Relaxed structures: amorphous Hf55Zr26Ti19 oxide

A learned potential made each cell by melting and quenching, and DFT then relaxed it at 0 K.

A cell of the glass, with its volume free (Hf18O66Ti6Zr9), relaxed in r2SCAN+rVV10:
99
Lattice="10.5434 0 0 0 10.5434 0 0 0 10.5434" pbc="T T T"
O 8.952 1.278 0.191
O 5.318 2.892 0.2
Hf 1.141 4.056 0.257
O 8.485 7.857 0.356
Zr 1.665 9.577 0.618
O 0.681 2.077 0.741
O 4.853 5.438 0.669
O 9.753 4.134 0.826
O 5.07 8.359 0.768
O 2.935 3.184 1
O 2.382 7.602 0.977
Hf 8.89 9.833 1.125
O 6.95 0.124 1.255
O 7.45 5.528 1.256
Ti 5.264 10.002 1.307
O 3.497 0.314 1.404
O 7.529 2.623 1.653
Zr 6.112 4.024 1.782
Hf 9.529 2.397 1.914
Hf 4.276 6.911 1.927
O 0.067 8.727 1.866
O 1.678 5.113 2.015
O 9.765 6.314 2.33
Ti 8.118 6.969 2.257
Hf 1.078 7.055 2.52
O 9.802 0.454 2.551
O 8.005 8.803 2.769
O 2.006 9.621 2.819
O 4.955 2.565 3.01
Zr 3.056 3.818 2.956
O 6.064 7.124 2.961
O 4.644 5.097 3.136
O 5.111 9.739 3.247
O 2.296 1.983 3.543
O 2.92 7.003 3.56
O 10.009 3.383 3.662
Hf 3.394 0.266 3.76
O 7.002 4.163 3.804
Hf 0.303 9.835 3.956
O 7.216 0.833 4.205
O 8.209 6.47 4.308
Hf 6.902 9.374 4.429
Ti 6.096 2.272 4.498
O 0.534 7.741 4.499
Hf 6.017 5.904 4.593
O 2.112 4.422 4.702
Zr 8.846 4.41 4.946
O 10.387 1.016 4.976
O 9.064 9.308 5.034
Hf 1.098 2.608 5.115
O 4.688 1.082 5.2
O 2.087 10.166 5.243
Zr 2.404 6.45 5.531
Ti 9.395 7.422 5.558
O 6.323 7.778 5.621
O 7.876 2.693 5.789
O 5.359 3.376 5.88
O 10.172 5.775 5.855
O 4.369 6.133 5.874
Zr 8.866 0.834 6.329
O 10.272 3.379 6.323
O 7.111 5.29 6.31
O 7.124 10.267 6.484
O 2.238 1.994 6.583
O 2.192 7.986 6.904
Hf 4.164 2.203 6.97
O 1.787 5.461 7.285
O 9.213 7.877 7.31
Hf 2.029 10.016 7.423
O 0.099 0.149 7.53
O 3.958 0.145 7.547
Hf 5.76 6.555 7.495
Hf 7.22 3.555 7.608
Ti 0.155 4.585 7.694
O 8.917 4.686 8.031
O 8.734 1.82 8.117
O 6.065 1.866 8.095
Hf 5.873 10.32 8.072
O 5.557 4.596 8.228
O 6.075 8.387 8.264
O 4.113 6.513 8.699
O 3.593 3 8.793
Zr 2.106 6.853 8.836
O 0.611 3.235 8.905
Zr 8.08 8.277 8.924
O 7.307 6.423 8.956
O 2.085 8.833 9.232
Hf 10.442 1.292 9.296
O 7.584 10.212 9.308
O 2.005 0.718 9.448
O 0.164 5.857 9.456
Ti 4.312 4.649 9.594
O 7.549 3.598 9.717
O 2.565 5.163 9.902
O 5.165 0.397 10.033
Zr 8.664 5.275 10.059
O 10.406 9.916 10.233
Hf 7.007 1.673 10.255
Hf 3.557 1.685 10.361

A cell of the glass, with its volume free (Hf18O66Ti7Zr8), relaxed in r2SCAN+rVV10:
99
Lattice="10.6401 0 0 0 10.6401 0 0 0 10.6401" pbc="T T T"
Ti 10.481 0.296 0.008
Ti 2.252 7.849 0.137
O 5.685 8.744 0.079
O 3.03 9.537 0.103
O 8.753 10.142 0.089
O 4.431 1.056 0.433
O 9.829 2.081 0.418
O 4.378 3.752 0.464
O 3.525 6.386 0.659
O 9.233 4.636 0.757
Ti 8.459 6.405 0.943
O 6.507 5.945 0.951
Hf 7.122 9.842 1.134
Hf 2.646 0.637 1.228
Zr 5.815 2.394 1.365
O 1.258 4.932 1.391
Ti 0.182 3.521 1.478
O 1.933 2.555 1.648
O 0.695 10.616 1.712
Hf 3.119 4.342 1.889
O 9.755 7.446 1.861
O 1.922 7.939 1.943
O 7.344 7.973 1.957
Ti 0.384 8.775 2.113
O 6.568 0.764 2.306
O 8.571 9.964 2.757
O 4.353 2.707 2.923
O 6.953 3.509 2.885
Zr 5.92 6.742 2.948
O 4.677 8.204 2.858
O 8.191 5.881 3.032
O 3.394 0.199 3.062
O 10.062 3.457 3.178
O 4.455 5.208 3.285
Hf 8.675 8.025 3.67
Ti 8.405 4.292 3.753
O 0.051 8.643 3.93
O 2.02 3.421 4.037
Ti 3.023 1.701 4.197
Zr 7.732 0.437 4.254
O 1.751 6.145 4.308
Hf 4.069 9.312 4.381
Hf 5.482 3.762 4.526
O 6.839 7.536 4.539
O 1.335 1.024 4.578
O 5.879 10.241 4.928
O 9.122 1.676 5.104
O 6.5 2.085 5.073
O 2.268 8.855 5.134
Zr 0.299 2.753 5.157
O 7.166 4.709 5.222
O 9.445 6.8 5.175
O 8.376 9.422 5.218
Zr 2.742 4.862 5.365
O 3.968 2.776 5.53
Zr 0.769 7.407 5.49
O 3.554 0.403 5.624
O 9.342 4.07 5.656
O 4.69 5.192 5.89
O 4.738 8.158 5.925
Hf 6.774 8.832 6.337
Hf 1.632 10.364 6.407
O 1.212 4.111 6.478
Hf 5.278 1.126 6.598
Hf 8.41 5.851 6.648
Hf 7.969 2.7 6.651
O 7.361 0.624 6.823
O 0.86 1.59 6.948
O 2.504 6.332 6.915
O 0.527 8.782 7.043
O 6.729 6.906 7.118
Hf 4.555 6.712 7.237
O 6.076 2.941 7.403
O 10.255 6.337 7.556
O 5.501 9.953 7.642
O 8.301 8.83 7.917
O 8.229 4.397 8.02
O 2.615 10.54 8.085
Hf 1.244 5.199 8.298
O 8.775 1.949 8.381
O 4.258 1.626 8.454
Zr 2.093 1.962 8.487
O 2.947 3.884 8.636
Hf 8.123 0.035 8.679
O 5.239 5.472 8.818
Zr 10.206 8.194 8.836
O 4.119 7.912 8.906
O 10.21 10.397 8.854
Hf 5.026 3.489 9.085
O 0.24 3.749 9.208
O 1.322 6.866 9.45
Hf 4.605 10.104 9.451
Hf 8.871 3.47 9.719
O 6.542 0.269 9.93
O 8.8 7.043 9.98
O 1.518 1.144 10.168
O 6.777 3.101 10.293
Hf 5.178 6.812 10.34
O 0.47 8.836 10.638

A cell of the glass, with its volume free (Hf19O68Ti6Zr9), relaxed in r2SCAN+rVV10:
102
Lattice="10.6749 0 0 0 10.6749 0 0 0 10.6749" pbc="T T T"
O 8.919 4.922 0.017
O 8.479 7.359 0.011
O 10.299 9.188 0.052
Zr 9.365 1.732 0.221
O 2.487 4.598 0.245
O 3.663 8.249 0.478
O 6.533 8.562 0.67
O 3.23 2.05 0.832
O 0.399 2.859 0.762
O 8.163 10.614 0.846
Zr 10.327 7.209 0.856
Hf 6.99 6.397 1.149
O 4.774 5.746 1.163
Ti 0.802 10.182 1.207
O 0.306 5.421 1.648
Hf 2.019 3.471 1.838
O 6.034 1.142 1.933
O 8.665 2.576 1.892
O 1.166 8.338 1.909
O 2.533 10.442 1.858
O 10.413 0.707 1.951
Ti 3.059 8.607 2.105
Zr 6.739 9.902 2.135
O 6.839 4.738 2.411
Hf 4.052 1.174 2.5
O 8.743 6.606 2.588
O 4.631 9.656 2.706
Zr 6.93 2.824 2.914
O 4.901 3.167 2.877
O 6.097 7.078 2.939
O 2.895 4.777 3.085
Hf 4.848 5.265 3.119
O 0.536 3.534 3.327
O 2.588 2.087 3.536
Hf 10.061 5.244 3.53
Hf 9.921 1.987 3.558
O 3.339 7.554 3.657
O 7.782 9.221 3.736
O 7.996 1.148 3.978
O 8.764 3.688 4.173
O 10.299 8.214 4.302
Zr 7.567 7.211 4.39
O 0.001 0.402 4.46
O 5.218 0.439 4.474
O 1.045 5.727 4.523
O 2.242 9.619 4.621
Hf 4.27 9.275 4.78
Hf 2.289 3.868 4.903
Hf 1.436 7.669 4.89
O 6.42 2.892 5.202
Hf 9.324 9.755 5.182
Ti 6.683 1.032 5.337
O 4.174 4.747 5.34
O 6.486 5.647 5.323
O 9.075 5.837 5.383
O 5.671 8.097 5.484
O 0.741 2.512 5.563
Zr 1.737 0.639 5.801
O 3.248 2.299 6.11
Hf 7.893 4.2 6.069
O 8.262 8.164 6.107
O 2.965 7.167 6.349
O 7.961 0.183 6.389
Zr 4.846 6.456 6.465
O 3.777 10.218 6.531
O 0.184 9.969 6.612
O 0.465 7.329 6.689
O 9.053 2.658 6.798
O 1.893 4.587 6.821
Hf 4.815 3.201 6.983
O 5.761 1.216 7.118
Hf 9.262 6.917 7.293
Zr 0.346 3.171 7.475
O 6.832 3.328 7.733
O 1.41 1.06 7.848
O 8.006 5.443 7.841
O 4.903 5.076 7.887
Hf 1.633 6.314 7.921
Ti 5.033 10.207 7.943
Hf 7.699 1.437 8.121
O 10.555 5.184 8.106
O 4.94 8.331 8.178
O 9.367 8.543 8.478
Hf 0.272 9.95 8.632
O 1.833 8.604 8.674
O 6.762 10.31 8.837
O 4.218 2.899 8.96
O 9.247 0.42 9.128
O 1.559 3.276 9.094
O 9.726 3.052 9.226
O 3.306 6.494 9.157
O 3.837 10.531 9.247
Ti 7.803 4.234 9.41
Ti 3.479 8.354 9.371
Hf 2.675 1.669 9.542
O 0.664 6.557 9.941
O 7.509 2.389 9.988
Zr 4.277 4.89 9.99
Hf 8.115 9.278 10.018
Hf 0.254 4.515 10.246
O 6.41 5.164 10.163
O 1.157 0.398 10.272

A cell of the glass, with its volume free (Hf18O66Ti6Zr9), relaxed in r2SCAN+rVV10:
99
Lattice="10.6456 0 0 0 10.6456 0 0 0 10.6456" pbc="T T T"
O 1.079 7.519 0.19
Hf 8.57 7.463 0.188
Zr 10.292 0.456 0.322
O 6.406 0.201 0.356
O 3.545 7.634 0.406
Zr 8.703 4.182 0.579
Hf 0.955 5.564 0.579
Hf 3.076 0.725 0.78
O 9.712 9.12 0.834
O 8.623 1.85 0.855
Hf 6.343 2.202 0.914
O 1.529 9.978 0.891
O 7 8.166 1.45
O 2.439 4.425 1.623
O 10.52 4.149 1.733
O 8.217 5.954 1.663
O 5.24 6.051 1.805
Ti 0.56 8.494 1.847
O 4.341 9.978 1.797
O 5.019 3.286 2.122
O 10.63 1.36 2.197
O 7.601 3.524 2.184
O 0.187 6.653 2.261
Zr 3.873 7.991 2.374
O 2.923 1.69 2.571
Ti 3.945 4.763 2.591
Zr 6.315 9.872 2.595
O 8.357 10.362 2.606
O 6.456 1.307 2.777
Hf 8.665 1.853 2.904
Hf 1.209 2.786 2.912
O 2.093 8.574 3.003
Zr 7.055 6.643 3.154
O 3.41 6.328 3.523
O 10.537 9.216 3.456
Ti 10.379 5.269 3.582
O 5.539 8.12 3.555
Hf 4.788 2.063 3.866
O 9.754 3.267 3.969
O 1.263 4.55 4.06
O 3.779 3.845 4.248
O 8.277 7.887 4.204
O 4.784 0.049 4.335
Ti 8.882 9.743 4.258
O 8.663 5.438 4.547
O 9.435 0.853 4.619
O 5.928 5.591 4.583
O 0.347 6.762 4.807
O 7.125 10.067 4.814
O 1.303 2.199 4.876
Hf 1.245 8.63 4.881
O 6.454 2.442 5.178
O 3.267 8.418 5.302
Hf 4.264 6.654 5.446
O 3.753 1.765 5.689
Ti 3.546 10.444 5.733
O 1.724 10.327 5.82
Zr 10.109 2.272 5.888
Hf 2.581 3.435 5.903
Hf 7.066 4.411 5.869
Hf 9.293 6.943 5.874
O 9.848 8.97 6.053
Hf 6.467 0.571 6.277
O 2.902 5.477 6.39
O 8.621 3.472 6.835
O 8.431 0.951 6.888
O 0.839 3.871 6.934
O 7.719 6.202 6.875
O 5.344 7.376 6.851
O 4.698 10.392 7.131
O 5.656 4.213 7.198
O 10.548 6.467 7.398
O 0.057 1.499 7.708
Ti 1.502 5.861 7.724
O 7.075 9.695 7.718
Zr 9.458 9.944 7.945
O 3.038 2.926 7.992
Hf 6.86 7.668 8.053
O 6.226 1.621 8.233
O 2.304 7.438 8.202
Zr 8.306 2.296 8.547
Hf 1.065 2.871 8.802
Hf 4.859 3.303 8.764
O 8.766 8.256 8.907
O 0.484 9.811 9.099
Zr 5.505 10.404 9.249
O 8.872 0.532 9.446
O 1.495 4.869 9.367
O 5.498 8.379 9.43
O 9.812 3.254 9.591
Hf 2.111 8.758 9.646
O 4.492 4.97 9.74
O 3.509 10.24 9.704
O 7.093 6.445 9.767
O 7.047 3.395 9.987
O 4.545 1.942 10.426
O 9.752 5.819 10.42
O 1.427 1.693 10.461
Hf 5.206 6.584 10.507

A cell of the glass, with its volume free (Hf18O66Ti7Zr8), relaxed in r2SCAN+rVV10:
99
Lattice="10.6549 0 0 0 10.6549 0 0 0 10.6549" pbc="T T T"
O 2.933 5.726 0.527
Ti 7.531 4.269 0.614
O 5.791 0.703 0.694
O 9.32 3.53 0.822
Hf 1.705 7.373 0.848
Zr 0.071 0.154 0.907
Ti 4.187 4.551 0.851
O 3.341 0.637 0.993
O 1.007 1.943 1.641
Hf 7.316 7.466 1.605
Hf 0.497 4.019 1.677
O 1.007 9.232 1.717
O 6.913 3.097 1.792
O 5.251 8.558 1.824
O 7.652 9.553 1.819
O 0.545 6.038 2.036
Ti 4.867 10.354 2.014
O 7.718 5.481 2.052
O 3.971 3.186 2.175
O 9.171 7.655 2.421
O 9.613 0.466 2.509
O 2.828 7.67 2.496
O 4.705 5.51 2.571
Hf 2.673 1.673 2.754
O 5.76 0.551 3.287
O 9.832 4.203 3.255
Ti 8.803 9.387 3.304
O 3.39 10.363 3.269
O 1.806 3.73 3.427
Zr 7.819 3.863 3.427
Hf 4.649 7.335 3.435
O 6.713 7.448 3.524
Hf 10.062 6.305 3.792
Hf 1.928 9.029 3.792
Hf 4.359 4.119 4.06
O 10.569 9.623 4.171
O 1.467 0.989 4.296
O 6.104 3.279 4.503
O 8.058 10.559 4.467
Hf 10.055 0.974 4.622
O 3.635 2.265 4.588
O 0.868 7.415 4.566
O 8.44 2.389 4.799
Zr 6.511 1.205 4.939
O 8.329 5.286 4.947
O 3.453 7.92 4.924
O 8.981 7.85 4.957
Ti 1.523 3.817 5.244
O 5.27 6.1 5.161
O 3.089 4.897 5.475
O 0.265 5.089 5.541
Hf 7.175 6.989 5.532
O 0.15 2.598 5.685
O 6.416 8.759 5.737
O 4.82 0.339 6.05
Hf 2.907 0.928 6.007
O 1.938 9.776 5.986
Zr 0.018 8.64 6.165
Hf 9.312 3.86 6.298
O 9.883 10.627 6.352
Hf 3.598 6.655 6.56
O 7.052 0.861 6.949
O 2.477 2.747 6.891
O 7.333 3.932 7.117
O 1.703 7.475 7.157
Hf 5.864 9.701 7.313
O 9.867 7.162 7.431
O 7.304 6.831 7.619
O 4.25 8.336 7.571
O 9.206 2.255 7.702
O 4.833 5.301 7.791
O 10.14 4.628 8.023
Ti 7.16 2.257 8.146
O 2.324 5.357 8.066
Hf 3.54 3.799 8.238
Ti 0.631 6.147 8.244
O 0.338 9.453 8.226
Hf 9.492 0.216 8.336
O 3.088 0.464 8.273
Zr 2.394 9.179 8.289
O 7.922 9.429 8.262
O 5.312 2.501 8.441
Hf 6.706 5.239 8.609
Zr 8.819 7.708 9.169
O 5.507 10.254 9.237
O 7.919 1.143 9.506
O 7.735 3.613 9.493
Zr 9.955 3.189 9.553
O 0.029 1.264 9.73
O 0.23 6.963 9.824
Zr 4.294 1.124 9.926
O 8.182 5.984 10.041
O 2.549 8.548 10.107
O 3.591 3.178 10.152
O 0.857 4.081 10.34
O 9.359 9.697 10.346
O 7.057 8.146 10.351
Hf 7.217 10.155 10.473
O 5.763 4.969 10.562

A cell of the glass, with its volume free (Hf19O68Ti6Zr9), relaxed in r2SCAN+rVV10:
102
Lattice="10.7221 0 0 0 10.7221 0 0 0 10.7221" pbc="T T T"
O 2.178 0.659 0.009
Zr 8.594 2.649 0.025
Hf 3.522 2.333 0.063
O 8.13 9.486 0.206
O 7.424 4.388 0.315
Ti 5.708 5.141 0.436
O 2.593 8.39 0.365
O 10.264 1.329 0.577
O 5.608 9.402 0.739
O 7.644 1.084 0.815
O 5.036 1.295 0.94
O 8.289 6.862 1.027
O 10.694 9.319 1.011
Ti 1.829 9.949 1.106
O 0.096 6.218 1.177
O 2.04 3.134 1.292
O 2.931 6.033 1.303
O 9.785 3.698 1.445
Ti 8.781 5.27 1.719
O 4.692 4.24 1.834
Hf 7.093 8.337 1.758
O 5.754 6.604 1.893
Ti 8.931 10.628 1.855
Hf 3.789 7.847 2.04
O 3.4 10.01 2.241
Hf 0.285 2.26 2.413
O 1.097 0.341 2.526
Hf 5.368 0.17 2.561
O 7.266 10.265 2.584
Hf 2.707 4.499 2.68
Hf 10.537 7.612 2.661
O 8.968 8.833 2.715
O 1.79 8.103 2.817
O 7.456 4.303 2.895
O 9.167 1.346 2.995
O 5.381 8.81 3.228
O 9.358 5.952 3.329
Hf 5.636 5.15 3.545
O 4.124 1.261 3.712
O 1.913 2.561 3.743
O 3.86 6.721 3.766
O 1.419 5.412 3.932
Hf 2.462 0.099 4.063
Zr 8.048 2.792 4.238
O 3.97 4.199 4.2
O 6.545 1.24 4.258
O 10.279 3.169 4.252
O 0.094 7.474 4.662
O 6.341 6.515 4.836
O 3.033 9.097 4.866
Hf 2.144 7.248 4.982
O 0.659 0.408 5.094
O 6.215 3.786 5.094
Zr 10.315 5.43 5.083
Hf 5.115 8.238 5.191
Hf 4.362 2.57 5.272
Hf 1.136 2.417 5.622
O 8.585 4.309 5.617
O 7.022 8.973 5.607
O 2.914 1.114 5.891
Zr 6.889 0.262 6.035
O 8.252 1.837 6.137
O 4.968 10.12 6.102
O 3.804 7.127 6.348
O 2.769 3.48 6.399
Zr 7.005 5.445 6.489
O 1.27 6.07 6.521
O 9.085 6.456 6.626
O 0.196 3.977 6.679
O 8.839 10.014 6.675
Zr 0.092 10.301 6.85
O 5.421 1.795 6.867
O 0.906 8.524 6.891
O 0.048 1.648 7.297
Hf 9.205 3.099 7.34
O 5.242 4.849 7.448
O 6.404 7.274 7.404
Ti 7.692 8.663 7.441
Hf 3.767 0.046 7.656
Hf 10.624 7.054 7.817
Hf 1.94 4.568 7.906
O 7.607 4.123 8.038
O 1.828 0.141 8.13
Zr 4.507 7.078 8.304
O 6.775 10.005 8.299
Zr 5.809 3.122 8.398
O 4.091 8.994 8.487
O 8.923 8.023 8.686
O 0.439 5.469 9.016
O 2.921 5.953 8.99
O 10.136 10.497 9.054
O 4.587 1.151 9.203
O 2.142 2.912 9.194
O 9.904 2.875 9.25
O 7.23 1.889 9.254
Hf 0.689 1.406 9.389
O 0.521 8.001 9.563
O 4.793 3.756 10.044
O 5.482 6.453 10.01
Ti 9.765 9.07 10.043
Hf 6.338 0.177 10.181
Zr 1.549 6.549 10.569
